Relaxed surfaces of Bi3Ru3O11 (Pn-3)

Miller indices refer to the conventional cell with roughly a = 9.3 Å. A slab's termination, or an adsorbate's site, needn't be the most stable one. Unless it was free, the lattice is the bulk crystal's, which may come from another functional.

A (111) slab with C added as an adsorbate (Bi24CO88Ru24, net moment 3.7 μB), relaxed in RPBE with the first 100 atoms held:
137
Lattice="13.3895 0 0 6.6829 11.6025 0 0 0 26.0403" pbc="T T F"
O 13.465 1.382 5.597
O 15.266 5.327 5.562
O 10.484 7.35 5.62
O 6.624 1.114 6.677
Bi 11.715 1.692 6.783
O 8.892 4.974 6.85
Bi 1.782 1.203 6.893
O 4.67 5.047 6.854
Ru 16.238 5.078 6.937
O 15.239 9.623 6.884
Ru 9.795 6.565 6.97
Bi 6.491 9.022 7.186
Ru 14.257 11.231 7.218
O 17.866 8.06 7.324
O 11.676 3.817 7.388
O 10.937 11.302 7.452
O 18.675 10.752 7.853
O 8.035 10.851 7.9
O 2.261 3.572 7.958
O 8.699 7.765 7.954
O 9.144 0.25 8.056
O 13.408 1.684 8.222
Bi 13.401 7.689 8.289
Ru 5.629 0.612 8.416
Ru 10.106 4.553 8.442
Ru 4.443 6.336 8.44
O 15.745 6.267 8.361
O 11.026 6.394 8.439
O 4.808 2.345 8.518
O 6.385 6.302 8.483
O 9.072 2.93 8.558
Bi 16.729 9.581 8.569
O 13.315 10.439 8.631
Bi 6.793 3.797 9.058
Bi 9.979 10.019 9.069
Bi 13.34 3.837 9.337
O 6.789 8.96 9.385
O 11.136 1.226 9.568
O 2.279 1.385 9.552
Bi 19.899 11.537 9.613
Ru 9.132 1.371 9.745
O 7.12 1.527 9.654
Ru 3.383 3.011 9.716
O 4.493 4.694 9.679
O 8.603 5.344 9.707
Ru 7.688 7.13 9.692
O 13.327 6.164 9.848
O 14.793 8.453 9.779
O 12.012 8.598 9.757
O 4.322 7.474 9.979
O 4.684 0.007 10.063
O 11.103 4.058 10.053
O 15.264 3.958 10.796
O 9.146 8.024 10.752
O 15.724 11.25 10.779
O 12.992 2.461 11.149
Ru 5.75 8.298 11.056
Bi 13.624 9.861 11.084
O 18.163 9.938 11.111
O 8.986 10.796 11.062
Ru 3.273 0.962 11.202
Ru 10.994 2.382 11.187
Bi 11.393 6.998 11.156
O 6.692 6.572 11.278
Bi 15.061 6.602 11.3
O 9.029 2.479 11.381
O 4.38 2.614 11.352
O 6.738 3.845 11.365
Bi 5.023 5.008 12.241
O 13.347 7.764 12.175
O 15.705 8.995 12.189
O 11.055 9.13 12.159
O 13.392 5.037 12.262
Ru 16.811 10.648 12.338
O 1.921 1.671 12.429
Bi 8.691 4.611 12.385
O 7.092 9.148 12.391
Ru 9.09 9.228 12.354
O 11.098 0.813 12.478
Bi 6.46 1.748 12.457
Ru 14.334 3.311 12.484
O 4.82 7.651 12.745
O 4.36 0.359 12.761
O 10.938 3.585 12.789
O 8.717 0 13.478
O 8.982 7.551 13.487
O 15.763 4.136 13.561
O 6.757 5.446 13.692
O 8.072 3.011 13.783
O 5.291 3.157 13.761
Ru 12.396 4.48 13.848
O 11.481 6.266 13.833
Ru 16.701 8.598 13.824
Ru 10.953 10.239 13.796
Bi 0.186 0.072 13.927
O 15.591 6.915 13.862
O 12.965 10.083 13.886
O 17.806 10.225 13.989
O 8.948 10.384 13.972
O 13.295 2.649 14.155
Bi 6.806 7.742 14.197
Bi 10.114 1.623 14.447
Bi 13.278 7.781 14.449
Bi 3.334 2.029 14.866
O 11.008 8.696 14.99
O 15.266 9.247 15.034
O 6.85 1.182 15.146
O 9.104 5.241 15.09
Ru 15.591 5.223 15.131
O 13.676 5.365 15.054
Ru 9.996 7.062 15.113
Ru 14.509 10.972 15.096
Bi 6.611 3.827 15.33
O 6.689 9.931 15.321
O 4.406 5.083 15.543
O 10.944 11.427 15.477
O 12.043 0.766 15.628
O 11.382 3.828 15.588
O 17.765 8.156 15.595
O 1.397 0.828 15.693
O 9.179 0.19 16.09
O 2.143 3.504 16.17
O 8.43 7.802 16.157
Bi 13.556 2.522 16.374
Ru 5.743 0.43 16.487
O 4.883 2.177 16.452
Ru 3.871 6.592 16.508
Ru 10.302 5.047 16.574
O 11.222 6.637 16.692
Bi 8.398 9.951 16.743
Bi 18.336 10.408 16.663
O 15.536 6.254 16.964
O 9.628 4.28 17.938
O 12.819 11.245 17.93
O 6.662 10.246 17.95
C 4.883 6.752 18.073
O 5.404 6.656 19.114

A (111) slab with N added as an adsorbate (Bi24NO88Ru24, net moment 1.6 μB), relaxed in RPBE with the first 100 atoms held:
137
Lattice="13.3895 0 0 6.6829 11.6025 0 0 0 26.0403" pbc="T T F"
O 13.465 1.382 5.597
O 15.266 5.327 5.562
O 10.484 7.35 5.62
O 6.624 1.114 6.677
Bi 11.715 1.692 6.783
O 8.892 4.974 6.85
Bi 1.782 1.203 6.893
O 4.67 5.047 6.854
Ru 16.238 5.078 6.937
O 15.239 9.623 6.884
Ru 9.795 6.565 6.97
Bi 6.491 9.022 7.186
Ru 14.257 11.231 7.218
O 17.866 8.06 7.324
O 11.676 3.817 7.388
O 10.937 11.302 7.452
O 18.675 10.752 7.853
O 8.035 10.851 7.9
O 2.261 3.572 7.958
O 8.699 7.765 7.954
O 9.144 0.25 8.056
O 13.408 1.684 8.222
Bi 13.401 7.689 8.289
Ru 5.629 0.612 8.416
Ru 10.106 4.553 8.442
Ru 4.443 6.336 8.44
O 15.745 6.267 8.361
O 11.026 6.394 8.439
O 4.808 2.345 8.518
O 6.385 6.302 8.483
O 9.072 2.93 8.558
Bi 16.729 9.581 8.569
O 13.315 10.439 8.631
Bi 6.793 3.797 9.058
Bi 9.979 10.019 9.069
Bi 13.34 3.837 9.337
O 6.789 8.96 9.385
O 11.136 1.226 9.568
O 2.279 1.385 9.552
Bi 19.899 11.537 9.613
Ru 9.132 1.371 9.745
O 7.12 1.527 9.654
Ru 3.383 3.011 9.716
O 4.493 4.694 9.679
O 8.603 5.344 9.707
Ru 7.688 7.13 9.692
O 13.327 6.164 9.848
O 14.793 8.453 9.779
O 12.012 8.598 9.757
O 4.322 7.474 9.979
O 4.684 0.007 10.063
O 11.103 4.058 10.053
O 15.264 3.958 10.796
O 9.146 8.024 10.752
O 15.724 11.25 10.779
O 12.992 2.461 11.149
Ru 5.75 8.298 11.056
Bi 13.624 9.861 11.084
O 18.163 9.938 11.111
O 8.986 10.796 11.062
Ru 3.273 0.962 11.202
Ru 10.994 2.382 11.187
Bi 11.393 6.998 11.156
O 6.692 6.572 11.278
Bi 15.061 6.602 11.3
O 9.029 2.479 11.381
O 4.38 2.614 11.352
O 6.738 3.845 11.365
Bi 5.023 5.008 12.241
O 13.347 7.764 12.175
O 15.705 8.995 12.189
O 11.055 9.13 12.159
O 13.392 5.037 12.262
Ru 16.811 10.648 12.338
O 1.921 1.671 12.429
Bi 8.691 4.611 12.385
O 7.092 9.148 12.391
Ru 9.09 9.228 12.354
O 11.098 0.813 12.478
Bi 6.46 1.748 12.457
Ru 14.334 3.311 12.484
O 4.82 7.651 12.745
O 4.36 0.359 12.761
O 10.938 3.585 12.789
O 8.717 0 13.478
O 8.982 7.551 13.487
O 15.763 4.136 13.561
O 6.757 5.446 13.692
O 8.072 3.011 13.783
O 5.291 3.157 13.761
Ru 12.396 4.48 13.848
O 11.481 6.266 13.833
Ru 16.701 8.598 13.824
Ru 10.953 10.239 13.796
Bi 0.186 0.072 13.927
O 15.591 6.915 13.862
O 12.965 10.083 13.886
O 17.806 10.225 13.989
O 8.948 10.384 13.972
O 13.295 2.649 14.155
Bi 6.758 7.675 14.191
Bi 10.152 1.688 14.371
Bi 13.317 7.917 14.502
Bi 3.32 2.01 14.805
O 13.689 5.287 15.038
O 10.989 8.704 14.986
O 15.3 9.23 15.044
O 9.125 5.243 15.063
Ru 15.605 5.261 15.111
Ru 10.001 7.061 15.096
O 4.266 5.341 15.181
O 6.715 9.916 15.313
Ru 14.676 11.032 15.271
Bi 6.6 3.648 15.423
O 10.872 11.497 15.488
O 12.073 0.758 15.621
O 11.368 3.806 15.577
O 17.814 8.019 15.571
O 1.409 0.846 15.68
O 7.081 1.321 15.752
O 9.408 0.082 16.147
O 2.186 3.546 16.187
O 8.462 7.783 16.156
O 4.807 2.339 16.365
Bi 13.606 2.554 16.37
O 13.386 10.474 16.465
Ru 10.297 5.037 16.558
Ru 3.818 6.539 16.596
Ru 5.57 0.534 16.733
O 11.225 6.62 16.677
O 15.385 6.569 16.697
Bi 8.487 9.966 16.675
Bi 18.446 10.414 16.699
O 9.611 4.281 17.918
O 6.796 10.349 17.942
O 4.779 6.317 17.982
N 5.329 0.387 18.33

A (111) slab with OH added as an adsorbate (Bi24HO89Ru24, net moment 3.1 μB), relaxed in RPBE with the first 100 atoms held:
138
Lattice="13.3895 0 0 6.6829 11.6025 0 0 0 26.0403" pbc="T T F"
O 13.465 1.382 5.597
O 15.266 5.327 5.562
O 10.484 7.35 5.62
O 6.624 1.114 6.677
Bi 11.715 1.692 6.783
O 8.892 4.974 6.85
Bi 1.782 1.203 6.893
O 4.67 5.047 6.854
Ru 16.238 5.078 6.937
O 15.239 9.623 6.884
Ru 9.795 6.565 6.97
Bi 6.491 9.022 7.186
Ru 14.257 11.231 7.218
O 17.866 8.06 7.324
O 11.676 3.817 7.388
O 10.937 11.302 7.452
O 18.675 10.752 7.853
O 8.035 10.851 7.9
O 2.261 3.572 7.958
O 8.699 7.765 7.954
O 9.144 0.25 8.056
O 13.408 1.684 8.222
Bi 13.401 7.689 8.289
Ru 5.629 0.612 8.416
Ru 10.106 4.553 8.442
Ru 4.443 6.336 8.44
O 15.745 6.267 8.361
O 11.026 6.394 8.439
O 4.808 2.345 8.518
O 6.385 6.302 8.483
O 9.072 2.93 8.558
Bi 16.729 9.581 8.569
O 13.315 10.439 8.631
Bi 6.793 3.797 9.058
Bi 9.979 10.019 9.069
Bi 13.34 3.837 9.337
O 6.789 8.96 9.385
O 11.136 1.226 9.568
O 2.279 1.385 9.552
Bi 19.899 11.537 9.613
Ru 9.132 1.371 9.745
O 7.12 1.527 9.654
Ru 3.383 3.011 9.716
O 4.493 4.694 9.679
O 8.603 5.344 9.707
Ru 7.688 7.13 9.692
O 13.327 6.164 9.848
O 14.793 8.453 9.779
O 12.012 8.598 9.757
O 4.322 7.474 9.979
O 4.684 0.007 10.063
O 11.103 4.058 10.053
O 15.264 3.958 10.796
O 9.146 8.024 10.752
O 15.724 11.25 10.779
O 12.992 2.461 11.149
Ru 5.75 8.298 11.056
Bi 13.624 9.861 11.084
O 18.163 9.938 11.111
O 8.986 10.796 11.062
Ru 3.273 0.962 11.202
Ru 10.994 2.382 11.187
Bi 11.393 6.998 11.156
O 6.692 6.572 11.278
Bi 15.061 6.602 11.3
O 9.029 2.479 11.381
O 4.38 2.614 11.352
O 6.738 3.845 11.365
Bi 5.023 5.008 12.241
O 13.347 7.764 12.175
O 15.705 8.995 12.189
O 11.055 9.13 12.159
O 13.392 5.037 12.262
Ru 16.811 10.648 12.338
O 1.921 1.671 12.429
Bi 8.691 4.611 12.385
O 7.092 9.148 12.391
Ru 9.09 9.228 12.354
O 11.098 0.813 12.478
Bi 6.46 1.748 12.457
Ru 14.334 3.311 12.484
O 4.82 7.651 12.745
O 4.36 0.359 12.761
O 10.938 3.585 12.789
O 8.717 0 13.478
O 8.982 7.551 13.487
O 15.763 4.136 13.561
O 6.757 5.446 13.692
O 8.072 3.011 13.783
O 5.291 3.157 13.761
Ru 12.396 4.48 13.848
O 11.481 6.266 13.833
Ru 16.701 8.598 13.824
Ru 10.953 10.239 13.796
Bi 0.186 0.072 13.927
O 15.591 6.915 13.862
O 12.965 10.083 13.886
O 17.806 10.225 13.989
O 8.948 10.384 13.972
O 13.295 2.649 14.155
Bi 6.739 7.761 14.184
Bi 10.138 1.642 14.441
Bi 13.248 7.716 14.444
Bi 3.307 2.065 14.894
O 11.031 8.695 15.005
O 15.306 9.275 15.026
O 6.839 1.17 15.101
O 13.678 5.325 15.071
Ru 15.63 5.275 15.111
Ru 14.524 10.966 15.09
O 4.327 5.317 15.188
Ru 9.878 7.182 15.214
Bi 6.635 3.83 15.302
O 9.325 5.326 15.298
O 6.657 9.941 15.365
O 11.4 3.648 15.55
O 10.938 11.449 15.477
O 12.005 0.773 15.592
O 17.813 8.017 15.564
O 1.398 0.785 15.717
O 9.173 0.206 16.103
O 2.166 3.559 16.211
O 8.468 7.941 16.152
O 4.892 2.209 16.446
Bi 13.49 2.666 16.425
Ru 5.746 0.454 16.472
Ru 3.843 6.523 16.594
Bi 18.243 10.491 16.627
O 15.406 6.583 16.677
Ru 10.417 4.686 16.844
Bi 8.296 10.299 16.801
O 10.824 6.477 16.856
O 9.213 3.956 17.791
O 12.831 11.256 17.906
O 12.04 4.353 17.961
O 4.813 6.318 17.978
O 6.556 10.649 17.953
H 12.299 5.177 18.412

A (111) slab with OH added as an adsorbate (Bi24HO89Ru24, net moment 0.7 μB), relaxed in RPBE with the first 100 atoms held:
138
Lattice="13.3895 0 0 6.6829 11.6025 0 0 0 26.0403" pbc="T T F"
O 13.465 1.382 5.597
O 15.266 5.327 5.562
O 10.484 7.35 5.62
O 6.624 1.114 6.677
Bi 11.715 1.692 6.783
O 8.892 4.974 6.85
Bi 1.782 1.203 6.893
O 4.67 5.047 6.854
Ru 16.238 5.078 6.937
O 15.239 9.623 6.884
Ru 9.795 6.565 6.97
Bi 6.491 9.022 7.186
Ru 14.257 11.231 7.218
O 17.866 8.06 7.324
O 11.676 3.817 7.388
O 10.937 11.302 7.452
O 18.675 10.752 7.853
O 8.035 10.851 7.9
O 2.261 3.572 7.958
O 8.699 7.765 7.954
O 9.144 0.25 8.056
O 13.408 1.684 8.222
Bi 13.401 7.689 8.289
Ru 5.629 0.612 8.416
Ru 10.106 4.553 8.442
Ru 4.443 6.336 8.44
O 15.745 6.267 8.361
O 11.026 6.394 8.439
O 4.808 2.345 8.518
O 6.385 6.302 8.483
O 9.072 2.93 8.558
Bi 16.729 9.581 8.569
O 13.315 10.439 8.631
Bi 6.793 3.797 9.058
Bi 9.979 10.019 9.069
Bi 13.34 3.837 9.337
O 6.789 8.96 9.385
O 11.136 1.226 9.568
O 2.279 1.385 9.552
Bi 19.899 11.537 9.613
Ru 9.132 1.371 9.745
O 7.12 1.527 9.654
Ru 3.383 3.011 9.716
O 4.493 4.694 9.679
O 8.603 5.344 9.707
Ru 7.688 7.13 9.692
O 13.327 6.164 9.848
O 14.793 8.453 9.779
O 12.012 8.598 9.757
O 4.322 7.474 9.979
O 4.684 0.007 10.063
O 11.103 4.058 10.053
O 15.264 3.958 10.796
O 9.146 8.024 10.752
O 15.724 11.25 10.779
O 12.992 2.461 11.149
Ru 5.75 8.298 11.056
Bi 13.624 9.861 11.084
O 18.163 9.938 11.111
O 8.986 10.796 11.062
Ru 3.273 0.962 11.202
Ru 10.994 2.382 11.187
Bi 11.393 6.998 11.156
O 6.692 6.572 11.278
Bi 15.061 6.602 11.3
O 9.029 2.479 11.381
O 4.38 2.614 11.352
O 6.738 3.845 11.365
Bi 5.023 5.008 12.241
O 13.347 7.764 12.175
O 15.705 8.995 12.189
O 11.055 9.13 12.159
O 13.392 5.037 12.262
Ru 16.811 10.648 12.338
O 1.921 1.671 12.429
Bi 8.691 4.611 12.385
O 7.092 9.148 12.391
Ru 9.09 9.228 12.354
O 11.098 0.813 12.478
Bi 6.46 1.748 12.457
Ru 14.334 3.311 12.484
O 4.82 7.651 12.745
O 4.36 0.359 12.761
O 10.938 3.585 12.789
O 8.717 0 13.478
O 8.982 7.551 13.487
O 15.763 4.136 13.561
O 6.757 5.446 13.692
O 8.072 3.011 13.783
O 5.291 3.157 13.761
Ru 12.396 4.48 13.848
O 11.481 6.266 13.833
Ru 16.701 8.598 13.824
Ru 10.953 10.239 13.796
Bi 0.186 0.072 13.927
O 15.591 6.915 13.862
O 12.965 10.083 13.886
O 17.806 10.225 13.989
O 8.948 10.384 13.972
O 13.295 2.649 14.155
Bi 6.751 7.754 14.207
Bi 10.063 1.573 14.482
Bi 13.318 7.821 14.504
O 6.722 1.097 14.884
Bi 3.418 2.031 14.94
O 13.701 5.311 15.048
O 10.999 8.692 14.979
O 15.275 9.276 14.992
O 9.083 5.236 15.093
Ru 15.641 5.262 15.103
Ru 9.985 7.068 15.101
Ru 14.387 10.999 15.131
O 4.341 5.336 15.18
Bi 6.633 3.868 15.293
O 6.681 9.921 15.322
O 10.984 11.426 15.461
O 12.043 0.753 15.644
O 11.394 3.856 15.587
O 17.818 8.031 15.576
O 1.415 0.836 15.693
O 9.084 0.339 16.095
O 2.225 3.547 16.211
O 8.426 7.804 16.15
Ru 5.836 0.355 16.438
Bi 13.623 2.566 16.354
O 4.933 2.166 16.507
Ru 10.301 5.054 16.559
Ru 3.84 6.53 16.596
O 11.209 6.644 16.685
O 15.408 6.559 16.679
Bi 8.403 9.955 16.742
O 13.485 10.296 16.697
Bi 18.337 10.419 16.666
O 9.613 4.286 17.916
O 6.66 10.276 17.944
O 4.809 6.293 17.975
O 5.235 0.169 18.28
H 4.788 1.015 18.48

A (111) slab with OH added as an adsorbate (Bi24HO89Ru24, net moment 1.6 μB), relaxed in RPBE with the first 100 atoms held:
138
Lattice="13.3895 0 0 6.6829 11.6025 0 0 0 26.0403" pbc="T T F"
O 13.465 1.382 5.597
O 15.266 5.327 5.562
O 10.484 7.35 5.62
O 6.624 1.114 6.677
Bi 11.715 1.692 6.783
O 8.892 4.974 6.85
Bi 1.782 1.203 6.893
O 4.67 5.047 6.854
Ru 16.238 5.078 6.937
O 15.239 9.623 6.884
Ru 9.795 6.565 6.97
Bi 6.491 9.022 7.186
Ru 14.257 11.231 7.218
O 17.866 8.06 7.324
O 11.676 3.817 7.388
O 10.937 11.302 7.452
O 18.675 10.752 7.853
O 8.035 10.851 7.9
O 2.261 3.572 7.958
O 8.699 7.765 7.954
O 9.144 0.25 8.056
O 13.408 1.684 8.222
Bi 13.401 7.689 8.289
Ru 5.629 0.612 8.416
Ru 10.106 4.553 8.442
Ru 4.443 6.336 8.44
O 15.745 6.267 8.361
O 11.026 6.394 8.439
O 4.808 2.345 8.518
O 6.385 6.302 8.483
O 9.072 2.93 8.558
Bi 16.729 9.581 8.569
O 13.315 10.439 8.631
Bi 6.793 3.797 9.058
Bi 9.979 10.019 9.069
Bi 13.34 3.837 9.337
O 6.789 8.96 9.385
O 11.136 1.226 9.568
O 2.279 1.385 9.552
Bi 19.899 11.537 9.613
Ru 9.132 1.371 9.745
O 7.12 1.527 9.654
Ru 3.383 3.011 9.716
O 4.493 4.694 9.679
O 8.603 5.344 9.707
Ru 7.688 7.13 9.692
O 13.327 6.164 9.848
O 14.793 8.453 9.779
O 12.012 8.598 9.757
O 4.322 7.474 9.979
O 4.684 0.007 10.063
O 11.103 4.058 10.053
O 15.264 3.958 10.796
O 9.146 8.024 10.752
O 15.724 11.25 10.779
O 12.992 2.461 11.149
Ru 5.75 8.298 11.056
Bi 13.624 9.861 11.084
O 18.163 9.938 11.111
O 8.986 10.796 11.062
Ru 3.273 0.962 11.202
Ru 10.994 2.382 11.187
Bi 11.393 6.998 11.156
O 6.692 6.572 11.278
Bi 15.061 6.602 11.3
O 9.029 2.479 11.381
O 4.38 2.614 11.352
O 6.738 3.845 11.365
Bi 5.023 5.008 12.241
O 13.347 7.764 12.175
O 15.705 8.995 12.189
O 11.055 9.13 12.159
O 13.392 5.037 12.262
Ru 16.811 10.648 12.338
O 1.921 1.671 12.429
Bi 8.691 4.611 12.385
O 7.092 9.148 12.391
Ru 9.09 9.228 12.354
O 11.098 0.813 12.478
Bi 6.46 1.748 12.457
Ru 14.334 3.311 12.484
O 4.82 7.651 12.745
O 4.36 0.359 12.761
O 10.938 3.585 12.789
O 8.717 0 13.478
O 8.982 7.551 13.487
O 15.763 4.136 13.561
O 6.757 5.446 13.692
O 8.072 3.011 13.783
O 5.291 3.157 13.761
Ru 12.396 4.48 13.848
O 11.481 6.266 13.833
Ru 16.701 8.598 13.824
Ru 10.953 10.239 13.796
Bi 0.186 0.072 13.927
O 15.591 6.915 13.862
O 12.965 10.083 13.886
O 17.806 10.225 13.989
O 8.948 10.384 13.972
O 13.295 2.649 14.155
Bi 6.75 7.748 14.2
Bi 10.137 1.588 14.459
Bi 13.289 7.825 14.493
Bi 3.299 2.035 14.802
O 13.693 5.316 15.047
O 10.994 8.697 14.984
O 15.271 9.22 14.996
O 9.089 5.234 15.086
Ru 15.625 5.274 15.106
Ru 9.984 7.064 15.101
Ru 14.528 10.962 15.111
O 4.318 5.346 15.177
Bi 6.636 3.856 15.295
O 6.689 9.92 15.314
O 6.797 1.061 15.377
O 10.878 11.512 15.497
O 12.043 0.75 15.628
O 11.382 3.831 15.583
O 17.817 8.032 15.578
O 1.391 0.854 15.679
O 9.239 0.141 16.085
O 2.182 3.549 16.184
O 8.426 7.797 16.154
O 4.776 2.329 16.415
Bi 13.603 2.579 16.366
Ru 10.298 5.046 16.563
Ru 3.839 6.532 16.602
Ru 5.511 0.599 16.719
O 11.214 6.635 16.682
O 15.403 6.573 16.689
Bi 8.419 9.948 16.726
O 13.33 10.307 16.672
Bi 18.355 10.402 16.665
H 13.804 10.236 17.519
O 9.622 4.277 17.925
O 6.687 10.284 17.94
O 4.796 6.313 17.992
O 5.502 0.325 18.395

A (111) slab with O added as an adsorbate (Bi24O89Ru24, net moment 2.6 μB), relaxed in RPBE with the first 100 atoms held:
137
Lattice="13.3895 0 0 6.6829 11.6025 0 0 0 26.0403" pbc="T T F"
O 13.465 1.382 5.597
O 15.266 5.327 5.562
O 10.484 7.35 5.62
O 6.624 1.114 6.677
Bi 11.715 1.692 6.783
O 8.892 4.974 6.85
Bi 1.782 1.203 6.893
O 4.67 5.047 6.854
Ru 16.238 5.078 6.937
O 15.239 9.623 6.884
Ru 9.795 6.565 6.97
Bi 6.491 9.022 7.186
Ru 14.257 11.231 7.218
O 17.866 8.06 7.324
O 11.676 3.817 7.388
O 10.937 11.302 7.452
O 18.675 10.752 7.853
O 8.035 10.851 7.9
O 2.261 3.572 7.958
O 8.699 7.765 7.954
O 9.144 0.25 8.056
O 13.408 1.684 8.222
Bi 13.401 7.689 8.289
Ru 5.629 0.612 8.416
Ru 10.106 4.553 8.442
Ru 4.443 6.336 8.44
O 15.745 6.267 8.361
O 11.026 6.394 8.439
O 4.808 2.345 8.518
O 6.385 6.302 8.483
O 9.072 2.93 8.558
Bi 16.729 9.581 8.569
O 13.315 10.439 8.631
Bi 6.793 3.797 9.058
Bi 9.979 10.019 9.069
Bi 13.34 3.837 9.337
O 6.789 8.96 9.385
O 11.136 1.226 9.568
O 2.279 1.385 9.552
Bi 19.899 11.537 9.613
Ru 9.132 1.371 9.745
O 7.12 1.527 9.654
Ru 3.383 3.011 9.716
O 4.493 4.694 9.679
O 8.603 5.344 9.707
Ru 7.688 7.13 9.692
O 13.327 6.164 9.848
O 14.793 8.453 9.779
O 12.012 8.598 9.757
O 4.322 7.474 9.979
O 4.684 0.007 10.063
O 11.103 4.058 10.053
O 15.264 3.958 10.796
O 9.146 8.024 10.752
O 15.724 11.25 10.779
O 12.992 2.461 11.149
Ru 5.75 8.298 11.056
Bi 13.624 9.861 11.084
O 18.163 9.938 11.111
O 8.986 10.796 11.062
Ru 3.273 0.962 11.202
Ru 10.994 2.382 11.187
Bi 11.393 6.998 11.156
O 6.692 6.572 11.278
Bi 15.061 6.602 11.3
O 9.029 2.479 11.381
O 4.38 2.614 11.352
O 6.738 3.845 11.365
Bi 5.023 5.008 12.241
O 13.347 7.764 12.175
O 15.705 8.995 12.189
O 11.055 9.13 12.159
O 13.392 5.037 12.262
Ru 16.811 10.648 12.338
O 1.921 1.671 12.429
Bi 8.691 4.611 12.385
O 7.092 9.148 12.391
Ru 9.09 9.228 12.354
O 11.098 0.813 12.478
Bi 6.46 1.748 12.457
Ru 14.334 3.311 12.484
O 4.82 7.651 12.745
O 4.36 0.359 12.761
O 10.938 3.585 12.789
O 8.717 0 13.478
O 8.982 7.551 13.487
O 15.763 4.136 13.561
O 6.757 5.446 13.692
O 8.072 3.011 13.783
O 5.291 3.157 13.761
Ru 12.396 4.48 13.848
O 11.481 6.266 13.833
Ru 16.701 8.598 13.824
Ru 10.953 10.239 13.796
Bi 0.186 0.072 13.927
O 15.591 6.915 13.862
O 12.965 10.083 13.886
O 17.806 10.225 13.989
O 8.948 10.384 13.972
O 13.295 2.649 14.155
Bi 6.752 7.731 14.199
Bi 10.139 1.599 14.437
Bi 13.292 7.842 14.484
Bi 3.292 2.052 14.804
O 13.692 5.314 15.041
O 10.987 8.704 14.99
O 15.274 9.224 15.023
O 9.103 5.235 15.082
Ru 15.62 5.274 15.108
Ru 9.986 7.065 15.102
O 4.306 5.343 15.178
Ru 14.566 10.977 15.196
Bi 6.627 3.817 15.325
O 6.69 9.92 15.313
O 10.902 11.53 15.511
O 12.063 0.754 15.622
O 6.937 1.208 15.647
O 11.386 3.832 15.584
O 17.815 8.028 15.575
O 1.403 0.852 15.681
O 9.344 0.13 16.069
O 2.183 3.552 16.188
O 8.424 7.785 16.155
O 4.783 2.319 16.384
Bi 13.599 2.565 16.368
O 13.322 10.553 16.529
Ru 10.303 5.046 16.564
Ru 3.833 6.533 16.603
Ru 5.529 0.561 16.732
O 11.213 6.637 16.685
O 15.398 6.572 16.692
Bi 8.4 9.935 16.74
Bi 18.343 10.402 16.658
O 9.623 4.279 17.924
O 6.676 10.264 17.948
O 4.799 6.308 17.985
O 5.293 0.457 18.404
